Relaxed structures from a DFT study of N on Te's site in free-standing monolayer 2H-WTe2

They can include metastable forms and reference structures, such as a clean host or a free molecule. Learned potentials proposed many of the starting structures, and made any amorphous part.

A slab (NTe71W36, charge -2, net moment 1 μB), relaxed in r2SCAN+rVV10:
108
Lattice="21.2283 0 0 -10.6142 18.3843 0 0 0 20" pbc="T T F"
Te 0.003 2.045 7.956
Te 7.073 2.044 8.415
Te 10.615 2.045 8.434
Te 14.155 2.044 8.414
Te 3.525 2.065 8.372
Te 17.705 2.07 8.376
Te -1.786 5.088 8.373
Te 1.782 5.085 8.372
Te 5.316 5.112 8.403
Te 8.847 5.105 8.448
Te 12.38 5.105 8.446
Te 15.908 5.114 8.397
Te -3.538 8.169 8.412
Te -0.001 8.169 8.383
Te 3.537 8.168 8.415
Te 7.075 8.174 8.448
Te 10.614 8.171 8.439
Te 14.15 8.173 8.445
Te -5.311 11.233 8.437
Te -1.769 11.233 8.434
Te 1.77 11.232 8.435
Te 5.309 11.234 8.434
Te 8.842 11.234 8.446
Te 12.384 11.233 8.445
Te -7.077 14.3 8.412
Te -3.54 14.3 8.434
Te 0.002 14.3 8.42
Te 3.542 14.301 8.434
Te 7.078 14.301 8.414
Te 10.613 14.284 8.397
Te -8.871 17.358 8.373
Te -5.309 17.364 8.383
Te -1.771 17.366 8.435
Te 1.772 17.365 8.434
Te 5.311 17.365 8.385
Te 8.876 17.362 8.376
W 0.005 0.266 10.065
W -1.537 2.937 10.065
W 1.547 2.936 10.064
W 3.525 0.007 10.15
W 7.046 0.004 10.209
W 10.617 0.008 10.227
W 14.181 0.004 10.209
W 17.706 0.009 10.151
W 8.835 3.048 10.229
W 12.394 3.05 10.229
W 5.297 3.079 10.191
W 15.925 3.087 10.191
W 0 6.114 10.15
W 3.546 6.112 10.191
W 7.062 6.12 10.228
W 10.615 6.138 10.24
W 14.166 6.12 10.227
W 17.672 6.115 10.189
W -5.29 9.185 10.228
W -1.759 9.166 10.208
W 1.757 9.165 10.209
W 5.288 9.191 10.23
W 8.853 9.188 10.24
W 12.375 9.188 10.24
W -7.074 12.275 10.228
W -3.542 12.254 10.226
W 0 12.267 10.223
W 3.546 12.255 10.227
W 7.069 12.273 10.229
W 10.614 12.273 10.227
W -5.325 15.343 10.208
W -1.76 15.315 10.223
W 1.763 15.317 10.224
W 5.325 15.343 10.209
W 8.867 15.312 10.191
W 12.362 15.31 10.188
N 0.002 2.044 10.968
Te 3.401 2.064 11.915
Te 17.828 2.07 11.911
Te -1.725 4.981 11.91
Te 1.719 4.978 11.915
Te -8.933 17.465 11.909
Te 8.937 17.468 11.911
Te 7.031 2.041 12.008
Te 10.615 2.042 12.026
Te 14.197 2.042 12.009
Te 5.279 5.091 12.008
Te 8.835 5.098 12.021
Te 12.394 5.099 12.021
Te 15.946 5.094 12.012
Te -3.515 8.134 12.008
Te -0.001 8.11 11.994
Te 3.514 8.133 12.008
Te 7.064 8.167 12.021
Te 10.614 8.171 12.044
Te 14.163 8.165 12.022
Te -5.308 11.235 12.02
Te -1.766 11.215 12.006
Te 1.766 11.215 12.005
Te 5.306 11.236 12.026
Te 8.843 11.248 12.021
Te 12.383 11.247 12.022
Te -7.097 14.338 12.008
Te -3.554 14.312 12.006
Te 0.001 14.3 12.027
Te 3.554 14.313 12.007
Te 7.097 14.338 12.01
Te 10.615 14.327 12.012
Te -5.361 17.393 11.994
Te -1.788 17.371 12.005
Te 1.789 17.371 12.007
Te 5.362 17.395 11.994

A slab (NTe71W36, charge -2, net moment 1 μB), relaxed in r2SCAN+rVV10:
108
Lattice="21.2283 0 0 -10.6142 18.3843 0 0 0 20" pbc="T T F"
Te -0.001 2.042 7.958
Te 7.075 2.042 8.413
Te 10.615 2.044 8.432
Te 14.157 2.042 8.414
Te 3.526 2.068 8.376
Te 17.705 2.063 8.372
Te -1.78 5.083 8.372
Te 1.788 5.085 8.374
Te 5.322 5.112 8.396
Te 8.849 5.103 8.445
Te 12.383 5.103 8.446
Te 15.914 5.11 8.402
Te -3.535 8.165 8.414
Te 0.002 8.166 8.383
Te 3.539 8.167 8.411
Te 7.079 8.171 8.444
Te 10.616 8.169 8.436
Te 14.155 8.172 8.446
Te -5.308 11.232 8.432
Te -1.768 11.23 8.434
Te 1.77 11.231 8.433
Te 5.312 11.231 8.435
Te 8.846 11.231 8.444
Te 12.388 11.232 8.445
Te -7.077 14.299 8.413
Te -3.54 14.299 8.432
Te 0 14.298 8.419
Te 3.542 14.299 8.433
Te 7.079 14.299 8.412
Te 10.616 14.283 8.397
Te -8.874 17.361 8.376
Te -5.31 17.364 8.384
Te -1.771 17.364 8.432
Te 1.773 17.364 8.434
Te 5.311 17.362 8.383
Te 8.872 17.357 8.373
W -0.003 0.262 10.066
W -1.546 2.934 10.065
W 1.539 2.933 10.066
W 3.524 0.007 10.152
W 7.049 0.002 10.208
W 10.613 0.006 10.225
W 14.184 0.002 10.208
W 17.704 0.005 10.151
W 8.836 3.048 10.228
W 12.395 3.047 10.228
W 5.306 3.086 10.191
W 15.933 3.078 10.19
W 0.002 6.112 10.151
W 3.56 6.114 10.188
W 7.063 6.118 10.226
W 10.615 6.136 10.238
W 14.169 6.118 10.226
W 17.684 6.11 10.191
W -5.286 9.19 10.228
W -1.755 9.163 10.208
W 1.76 9.164 10.207
W 5.292 9.184 10.227
W 8.855 9.186 10.238
W 12.376 9.186 10.238
W -7.067 12.271 10.228
W -3.545 12.252 10.225
W 0.001 12.265 10.222
W 3.543 12.252 10.224
W 7.075 12.273 10.227
W 10.616 12.272 10.226
W -5.323 15.341 10.208
W -1.762 15.315 10.222
W 1.761 15.313 10.222
W 5.326 15.341 10.207
W 8.868 15.309 10.189
W 12.363 15.311 10.191
N 0 2.042 10.969
Te 3.404 2.068 11.911
Te 17.828 2.062 11.915
Te -1.718 4.976 11.915
Te 1.727 4.979 11.91
Te -8.935 17.466 11.912
Te 8.934 17.463 11.911
Te 7.035 2.04 12.008
Te 10.615 2.04 12.024
Te 14.198 2.039 12.007
Te 5.285 5.093 12.012
Te 8.837 5.097 12.019
Te 12.395 5.097 12.019
Te 15.95 5.089 12.008
Te -3.512 8.132 12.007
Te 0.003 8.108 11.994
Te 3.517 8.133 12.008
Te 7.067 8.164 12.02
Te 10.616 8.169 12.042
Te 14.166 8.165 12.019
Te -5.304 11.234 12.025
Te -1.765 11.214 12.004
Te 1.767 11.214 12.005
Te 5.309 11.233 12.02
Te 8.846 11.245 12.02
Te 12.387 11.246 12.019
Te -7.095 14.336 12.008
Te -3.552 14.31 12.006
Te 0 14.298 12.026
Te 3.555 14.31 12.004
Te 7.098 14.335 12.008
Te 10.615 14.324 12.012
Te -5.36 17.393 11.994
Te -1.787 17.369 12.006
Te 1.789 17.369 12.004
Te 5.362 17.391 11.994

A slab (NTe71W36, charge +1, net moment 2 μB), relaxed in HSE06:
108
Lattice="21.1208 0 0 -10.5604 18.2912 0 0 0 20" pbc="T T F"
Te 0.005 2.035 7.976
Te 3.522 2.046 8.347
Te 1.772 5.076 8.347
Te 7.039 2.031 8.41
Te 10.561 2.037 8.428
Te 14.07 2.026 8.392
Te 17.606 2.048 8.386
Te -1.768 5.069 8.397
Te 5.294 5.089 8.384
Te 8.8 5.08 8.419
Te 12.315 5.079 8.425
Te 15.831 5.085 8.405
Te -3.523 8.143 8.382
Te 0 8.142 8.372
Te 3.518 8.129 8.41
Te 7.039 8.129 8.419
Te 10.559 8.129 8.436
Te 14.08 8.129 8.425
Te -5.287 11.174 8.431
Te -1.759 11.175 8.423
Te 1.762 11.182 8.409
Te 5.284 11.177 8.428
Te 8.795 11.174 8.425
Te 12.319 11.178 8.425
Te -7.03 14.217 8.382
Te -3.522 14.229 8.423
Te 0.001 14.227 8.415
Te 3.521 14.226 8.422
Te 7.029 14.221 8.392
Te 10.559 14.217 8.405
Te -8.815 17.274 8.397
Te -5.269 17.269 8.372
Te -1.756 17.275 8.409
Te 1.76 17.276 8.422
Te 5.278 17.274 8.389
Te 8.816 17.272 8.386
W 1.584 2.947 10.045
W 3.536 0.017 10.15
W -0.008 0.277 10.09
W -1.524 2.903 10.091
W 10.554 0 10.217
W 14.099 0.01 10.206
W 17.61 0.005 10.163
W 12.343 3.045 10.219
W 15.815 3.046 10.192
W 5.253 3.068 10.176
W 8.79 3.051 10.216
W -3.536 6.13 10.187
W 0.023 6.102 10.15
W 3.523 6.064 10.176
W 7.034 6.094 10.212
W 10.555 6.088 10.225
W 14.081 6.091 10.218
W -5.265 9.125 10.218
W -1.76 9.113 10.2
W 1.742 9.141 10.199
W 5.277 9.135 10.216
W 8.79 9.146 10.225
W 12.329 9.151 10.226
W -7.051 12.218 10.218
W -3.521 12.194 10.215
W 0.008 12.194 10.213
W 3.517 12.189 10.217
W 7.048 12.216 10.219
W 10.555 12.197 10.218
W -8.78 15.213 10.187
W 1.761 15.243 10.215
W 8.785 15.222 10.192
W -5.309 15.259 10.2
W -1.756 15.25 10.213
W 5.298 15.254 10.206
W -3.533 18.278 10.199
N 0.015 2.042 10.948
Te 3.398 2.054 11.916
Te 17.708 2.057 11.919
Te -1.712 4.986 11.897
Te 1.718 4.964 11.916
Te -8.859 17.365 11.897
Te 8.875 17.356 11.919
Te 6.997 2.031 11.987
Te 10.558 2.035 12.009
Te 14.1 2.025 12.024
Te 5.259 5.069 11.998
Te 8.786 5.076 12.019
Te 12.322 5.075 12.019
Te 15.859 5.073 11.995
Te -3.502 8.116 12.024
Te 0.003 8.091 11.993
Te 3.497 8.093 11.987
Te 7.028 8.12 12.019
Te 10.559 8.129 12.017
Te 14.088 8.124 12.018
Te -5.284 11.176 12.005
Te -1.755 11.16 11.997
Te 1.758 11.165 12.011
Te 5.281 11.175 12.008
Te 8.796 11.183 12.019
Te 12.32 11.188 12.018
Te -7.043 14.249 12.024
Te -3.534 14.24 11.997
Te -0.001 14.226 12.013
Te 3.53 14.232 12.005
Te 7.044 14.248 12.023
Te 10.563 14.247 11.995
Te -5.312 17.297 11.993
Te -1.773 17.281 12.011
Te 1.77 17.281 12.005
Te 5.315 17.295 11.995

A slab (NTe71W36, charge +1), relaxed in rev-vdW-DF2:
108
Lattice="21.2486 0 0 -10.6243 18.4018 0 0 0 20" pbc="T T F"
Te 0 2.046 7.956
Te 7.095 2.038 8.386
Te 10.624 2.048 8.4
Te 14.154 2.038 8.385
Te 3.547 2.051 8.358
Te 17.702 2.05 8.358
Te -1.778 5.113 8.359
Te 1.779 5.113 8.358
Te 5.318 5.115 8.373
Te 8.855 5.112 8.407
Te 12.394 5.112 8.407
Te 15.932 5.115 8.373
Te -3.541 8.193 8.384
Te 0 8.2 8.352
Te 3.542 8.192 8.386
Te 7.084 8.18 8.407
Te 10.624 8.178 8.403
Te 14.166 8.18 8.406
Te -5.315 11.244 8.399
Te 1.772 11.25 8.402
Te 5.315 11.244 8.4
Te 8.853 11.244 8.406
Te 12.396 11.244 8.406
Te -1.771 11.25 8.402
Te -7.07 14.306 8.383
Te -3.537 14.31 8.402
Te 0 14.313 8.392
Te 3.538 14.31 8.402
Te 7.071 14.305 8.384
Te 10.625 14.307 8.371
Te -8.855 17.373 8.358
Te -5.293 17.369 8.352
Te -1.766 17.378 8.402
Te 1.767 17.378 8.402
Te 5.294 17.369 8.352
Te 8.856 17.373 8.358
W 0 0.222 10.078
W -1.579 2.957 10.079
W 1.58 2.957 10.078
W 10.624 0.009 10.217
W 5.311 3.072 10.184
W 8.848 3.062 10.218
W 12.401 3.062 10.217
W 15.937 3.071 10.183
W 0 6.148 10.154
W 3.545 6.131 10.184
W 7.068 6.125 10.215
W 10.624 6.138 10.224
W 14.181 6.126 10.214
W 17.704 6.132 10.183
W -5.304 9.198 10.216
W -1.757 9.186 10.203
W 1.757 9.186 10.203
W 5.305 9.198 10.217
W 8.857 9.199 10.223
W 12.392 9.199 10.223
W -7.081 12.276 10.216
W -3.549 12.263 10.216
W 0 12.275 10.216
W 3.55 12.264 10.217
W 7.082 12.276 10.217
W 10.625 12.286 10.213
W -1.764 15.332 10.216
W 1.765 15.331 10.216
W 8.857 15.332 10.182
W 12.392 15.332 10.182
W -5.318 15.354 10.202
W 5.319 15.354 10.202
W -7.07 18.395 10.153
W -3.561 18.397 10.203
W 3.562 18.398 10.203
W 7.071 18.395 10.153
N 0 2.045 10.871
Te 3.442 2.05 11.927
Te 17.807 2.05 11.926
Te -1.726 5.023 11.926
Te 1.726 5.022 11.926
Te -8.908 17.462 11.924
Te 8.909 17.462 11.925
Te 7.059 2.039 12.021
Te 10.625 2.048 12.037
Te 14.19 2.039 12.021
Te 5.289 5.098 12.02
Te 8.846 5.108 12.032
Te 12.404 5.108 12.032
Te 15.96 5.098 12.019
Te -3.524 8.162 12.021
Te 0 8.15 12.022
Te 3.525 8.161 12.022
Te 7.076 8.174 12.032
Te 10.625 8.179 12.044
Te 14.173 8.174 12.031
Te -5.315 11.244 12.036
Te -1.769 11.235 12.023
Te 1.77 11.235 12.024
Te 5.315 11.244 12.036
Te 8.855 11.255 12.031
Te 12.394 11.255 12.03
Te -7.089 14.336 12.021
Te -3.55 14.319 12.022
Te 0 14.313 12.04
Te 3.55 14.319 12.023
Te 7.09 14.336 12.021
Te 10.625 14.34 12.018
Te -5.337 17.394 12.021
Te -1.78 17.384 12.024
Te 1.781 17.384 12.023
Te 5.337 17.394 12.021

A slab (NTe71W36, net moment 1 μB), relaxed in rev-vdW-DF2:
108
Lattice="21.2486 0 0 -10.6243 18.4018 0 0 0 20" pbc="T T F"
Te 0 2.045 7.953
Te 7.085 2.043 8.39
Te 10.624 2.049 8.399
Te 14.163 2.043 8.39
Te 3.537 2.058 8.351
Te 17.712 2.058 8.351
Te -1.779 5.101 8.352
Te 1.779 5.101 8.352
Te 5.319 5.116 8.369
Te 8.854 5.112 8.411
Te 12.394 5.112 8.411
Te 15.929 5.117 8.369
Te -3.541 8.183 8.389
Te 0 8.188 8.351
Te 3.541 8.183 8.389
Te 7.083 8.181 8.411
Te 10.624 8.18 8.407
Te 14.165 8.181 8.41
Te -5.315 11.245 8.399
Te -1.772 11.247 8.401
Te 1.772 11.247 8.401
Te 5.315 11.245 8.4
Te 8.853 11.246 8.411
Te 12.396 11.246 8.411
Te -7.079 14.312 8.388
Te -3.541 14.312 8.402
Te 0 14.313 8.391
Te 3.542 14.312 8.402
Te 7.079 14.312 8.389
Te 10.624 14.306 8.37
Te -8.867 17.378 8.353
Te -5.305 17.376 8.351
Te -1.769 17.381 8.401
Te 1.769 17.381 8.401
Te 5.305 17.376 8.351
Te 8.867 17.378 8.353
W 3.544 0.001 10.149
W 17.704 0.001 10.149
W 0 0.236 10.072
W -1.568 2.949 10.071
W 1.568 2.949 10.071
W 0 6.137 10.149
W 10.624 0.01 10.215
W 5.3 3.083 10.183
W 8.85 3.06 10.217
W 12.399 3.06 10.217
W 15.948 3.083 10.182
W 3.549 6.118 10.183
W 7.067 6.126 10.215
W 10.624 6.14 10.226
W 14.182 6.126 10.215
W 17.699 6.118 10.182
W -5.303 9.202 10.217
W -1.753 9.183 10.199
W 1.754 9.183 10.2
W 5.303 9.202 10.218
W 8.857 9.199 10.226
W 12.391 9.199 10.226
W -7.078 12.277 10.217
W -3.549 12.264 10.215
W 0 12.275 10.212
W 3.549 12.264 10.215
W 7.078 12.277 10.218
W 10.624 12.288 10.215
W -1.764 15.333 10.212
W 1.765 15.333 10.213
W 8.87 15.336 10.184
W 12.379 15.336 10.183
W -5.321 15.36 10.2
W 5.321 15.36 10.2
W -3.566 18.397 10.2
W 3.566 18.397 10.2
N 0 2.045 10.923
Te 3.424 2.058 11.929
Te 17.824 2.058 11.929
Te -1.723 5.004 11.927
Te 1.722 5.004 11.927
Te -8.922 17.474 11.927
Te 8.922 17.475 11.928
Te 7.048 2.042 12.014
Te 10.624 2.046 12.036
Te 14.2 2.042 12.014
Te 5.288 5.098 12.023
Te 8.844 5.107 12.031
Te 12.404 5.107 12.03
Te 15.961 5.099 12.022
Te 0 8.136 12.015
Te -3.521 8.151 12.014
Te 3.521 8.151 12.015
Te 7.073 8.174 12.031
Te 10.624 8.18 12.047
Te 14.175 8.174 12.031
Te -5.313 11.246 12.036
Te -1.769 11.232 12.018
Te 1.769 11.232 12.018
Te 5.313 11.246 12.036
Te 8.854 11.257 12.031
Te 12.395 11.257 12.03
Te -7.096 14.344 12.016
Te -3.553 14.322 12.017
Te 0 14.313 12.035
Te 3.553 14.322 12.018
Te 7.096 14.344 12.016
Te 10.624 14.342 12.023
Te -5.349 17.402 12.015
Te -1.783 17.386 12.019
Te 1.784 17.386 12.019
Te 5.349 17.402 12.015

A slab (NTe71W36, charge -1), relaxed in rev-vdW-DF2:
108
Lattice="21.2486 0 0 -10.6243 18.4018 0 0 0 20" pbc="T T F"
Te 0.001 2.045 7.951
Te 7.079 2.044 8.393
Te 10.625 2.046 8.402
Te 14.17 2.044 8.392
Te 3.528 2.066 8.353
Te 17.722 2.066 8.353
Te -1.782 5.088 8.353
Te 1.784 5.088 8.353
Te 5.324 5.117 8.368
Te 8.856 5.109 8.415
Te 12.394 5.109 8.416
Te 15.926 5.117 8.367
Te -3.54 8.174 8.392
Te 0.001 8.174 8.354
Te 3.541 8.174 8.393
Te 7.083 8.179 8.416
Te 10.625 8.177 8.41
Te 14.166 8.179 8.415
Te -5.314 11.243 8.402
Te -1.771 11.242 8.404
Te 1.772 11.242 8.405
Te 5.315 11.243 8.402
Te 8.852 11.244 8.415
Te 12.397 11.244 8.415
Te -7.085 14.315 8.392
Te -3.544 14.312 8.404
Te 0.001 14.311 8.393
Te 3.545 14.312 8.405
Te 7.086 14.315 8.393
Te 10.625 14.299 8.368
Te -8.88 17.381 8.353
Te -5.315 17.381 8.354
Te -1.772 17.38 8.404
Te 1.773 17.38 8.405
Te 5.316 17.38 8.355
Te 8.881 17.381 8.353
W 3.534 0.004 10.149
W 17.716 0.004 10.149
W 0.001 0.255 10.071
W -1.55 2.94 10.071
W 1.552 2.94 10.072
W 0.001 6.123 10.149
W 10.625 0.007 10.216
W 5.301 3.092 10.185
W 8.849 3.055 10.219
W 12.401 3.054 10.219
W 15.948 3.092 10.184
W 3.559 6.11 10.185
W 7.068 6.123 10.217
W 10.624 6.139 10.229
W 14.182 6.124 10.217
W 17.691 6.11 10.184
W -5.3 9.201 10.219
W -1.752 9.177 10.2
W 1.753 9.177 10.201
W 5.3 9.201 10.219
W 8.86 9.197 10.229
W 12.391 9.197 10.228
W -7.075 12.277 10.219
W -3.548 12.262 10.216
W 0 12.273 10.213
W 3.55 12.262 10.216
W 7.076 12.277 10.219
W 10.625 12.285 10.217
W -1.764 15.331 10.213
W 1.766 15.33 10.213
W 8.883 15.331 10.185
W 12.367 15.331 10.184
W -5.323 15.361 10.201
W 5.324 15.361 10.201
W -3.57 18.396 10.201
W 3.571 18.396 10.201
N 0 2.046 10.976
Te 3.412 2.066 11.932
Te 17.837 2.066 11.931
Te -1.724 4.988 11.931
Te 1.725 4.988 11.932
Te -8.937 17.481 11.931
Te 8.938 17.481 11.931
Te 7.041 2.042 12.014
Te 10.625 2.042 12.037
Te 14.209 2.042 12.014
Te 5.291 5.098 12.028
Te 8.844 5.104 12.032
Te 12.406 5.104 12.031
Te 15.959 5.098 12.027
Te -3.519 8.142 12.013
Te 0 8.121 12.011
Te 3.52 8.142 12.014
Te 7.073 8.172 12.031
Te 10.625 8.177 12.049
Te 14.177 8.172 12.031
Te -5.311 11.245 12.036
Te -1.768 11.227 12.017
Te 1.769 11.227 12.017
Te 5.312 11.245 12.037
Te 8.853 11.257 12.031
Te 12.396 11.256 12.031
Te -7.102 14.349 12.014
Te -3.555 14.322 12.017
Te 0 14.311 12.034
Te 3.556 14.322 12.017
Te 7.104 14.349 12.014
Te 10.625 14.337 12.028
Te -5.361 17.407 12.011
Te -1.787 17.385 12.017
Te 1.788 17.385 12.017
Te 5.362 17.407 12.012
